Relaxed surfaces of Ta2AlC (P63/mmc)

Miller indices refer to the conventional cell with roughly a = 3.1 Å, c = 13.9 Å. A slab's termination, or an adsorbate's site, needn't be the most stable one. Unless it was free, the lattice is the bulk crystal's, which may come from another functional.

A (0001) slab with H added as an adsorbate (8 Al, 8 C, 1 H and 16 Ta atoms), relaxed in RPBE with the first 16 atoms held:
33
Lattice="6.2144 0 0 -3.1072 5.3819 0 0 0 26.6907" pbc="T T F"
Al 0 1.794 6.198
Al 3.107 1.794 6.198
Al -1.554 4.485 6.198
Al 1.554 4.485 6.198
Ta 1.554 0.897 8.457
Ta 4.661 0.897 8.457
Ta 0 3.588 8.457
Ta 3.107 3.588 8.457
C 0 0 9.71
C 3.107 0 9.71
C -1.554 2.691 9.71
C 1.554 2.691 9.71
Ta 0 1.794 10.971
Ta 3.107 1.794 10.971
Ta -1.554 4.485 10.971
Ta 1.554 4.485 10.971
Al 1.554 0.902 13.23
Al 4.661 0.897 13.227
Al 0.004 3.586 13.23
Al 3.103 3.586 13.23
Ta -0.001 1.793 15.499
Ta 3.108 1.793 15.499
Ta -1.554 4.485 15.493
Ta 1.554 4.486 15.499
C 1.554 2.691 16.724
C -1.554 2.693 16.77
C -3.105 5.381 16.77
C -0.002 5.381 16.77
Ta 1.554 0.914 17.975
Ta 4.661 0.897 17.984
Ta 0.015 3.58 17.975
Ta 3.093 3.58 17.975
H -1.554 4.485 18.983

A (0001) slab with H added as an adsorbate (8 Al, 8 C, 1 H and 16 Ta atoms), relaxed in RPBE with the first 16 atoms held:
33
Lattice="6.2144 0 0 -3.1072 5.3819 0 0 0 26.6907" pbc="T T F"
Al 0 1.794 6.198
Al 3.107 1.794 6.198
Al -1.554 4.485 6.198
Al 1.554 4.485 6.198
Ta 1.554 0.897 8.457
Ta 4.661 0.897 8.457
Ta 0 3.588 8.457
Ta 3.107 3.588 8.457
C 0 0 9.71
C 3.107 0 9.71
C -1.554 2.691 9.71
C 1.554 2.691 9.71
Ta 0 1.794 10.971
Ta 3.107 1.794 10.971
Ta -1.554 4.485 10.971
Ta 1.554 4.485 10.971
Al 1.555 0.898 13.224
Al 4.659 0.898 13.224
Al 0 3.588 13.226
Al 3.107 3.586 13.224
Ta 0 1.798 15.483
Ta 3.107 1.794 15.493
Ta -1.55 4.483 15.483
Ta 1.55 4.483 15.483
C 0 0 16.721
C 3.107 0 16.759
C -1.554 2.691 16.759
C 1.554 2.691 16.759
Ta 0 3.588 17.946
Ta 1.541 0.89 17.981
Ta 4.674 0.89 17.981
Ta 3.107 3.603 17.981
H 0 0 19.126

A (0001) slab (2 Al, 2 C and 4 Ta atoms), relaxed in r2SCAN with the first 4 atoms held:
8
Lattice="3.0747 0 0 -1.5373 2.6627 0 0 0 26.609" pbc="T T F"
Ta 1.537 0.888 6.233
C 0 0 7.433
Ta 0 1.775 8.699
Al 1.537 0.888 10.943
Ta 0 1.775 13.168
C 0 0 14.426
Ta 1.537 0.888 15.675
Al 0 1.775 17.903

A (0001) slab with H added as an adsorbate (8 Al, 8 C, 1 H and 16 Ta atoms), relaxed in r2SCAN with the first 16 atoms held:
33
Lattice="6.1494 0 0 -3.0747 5.3255 0 0 0 26.609" pbc="T T F"
Al 0 1.775 6.206
Al 3.075 1.775 6.206
Al -1.537 4.438 6.206
Al 1.537 4.438 6.206
Ta 1.537 0.888 8.434
Ta 4.612 0.888 8.434
Ta 0 3.55 8.434
Ta 3.075 3.55 8.434
C 0 0 9.683
C 3.075 0 9.683
C -1.537 2.663 9.683
C 1.537 2.663 9.683
Ta 0 1.775 10.943
Ta 3.075 1.775 10.943
Ta -1.537 4.438 10.943
Ta 1.537 4.438 10.943
Al 1.542 0.894 13.178
Al 4.617 0.89 13.175
Al 0.008 3.551 13.178
Al 3.076 3.551 13.178
Ta 0.007 1.779 15.419
Ta 3.085 1.779 15.42
Ta -1.529 4.443 15.415
Ta 1.546 4.445 15.42
C 1.546 2.668 16.64
C 0.011 0.004 16.69
C 3.082 0.004 16.691
C -1.529 2.67 16.69
Ta 1.546 0.912 17.896
Ta 4.621 0.893 17.904
Ta 0.025 3.546 17.896
Ta 3.067 3.546 17.895
H -1.529 4.443 18.879

A (0001) slab with H added as an adsorbate (8 Al, 8 C, 1 H and 16 Ta atoms), relaxed in r2SCAN with the first 16 atoms held:
33
Lattice="6.1494 0 0 -3.0747 5.3255 0 0 0 26.609" pbc="T T F"
Al 0 1.775 6.206
Al 3.075 1.775 6.206
Al -1.537 4.438 6.206
Al 1.537 4.438 6.206
Ta 1.537 0.888 8.434
Ta 4.612 0.888 8.434
Ta 0 3.55 8.434
Ta 3.075 3.55 8.434
C 0 0 9.683
C 3.075 0 9.683
C -1.537 2.663 9.683
C 1.537 2.663 9.683
Ta 0 1.775 10.943
Ta 3.075 1.775 10.943
Ta -1.537 4.438 10.943
Ta 1.537 4.438 10.943
Al 1.54 0.889 13.173
Al 4.61 0.889 13.173
Al 3.075 3.547 13.173
Al 0 3.55 13.174
Ta 0 1.779 15.406
Ta 3.075 1.775 15.415
Ta -1.534 4.436 15.406
Ta 1.534 4.436 15.406
C 0 0 16.644
C -1.536 2.663 16.679
C 1.536 2.663 16.679
C 0 5.325 16.679
Ta 1.527 0.882 17.902
Ta 4.622 0.882 17.902
Ta 0 3.55 17.869
Ta 3.075 3.562 17.902
H 0 0 19.027
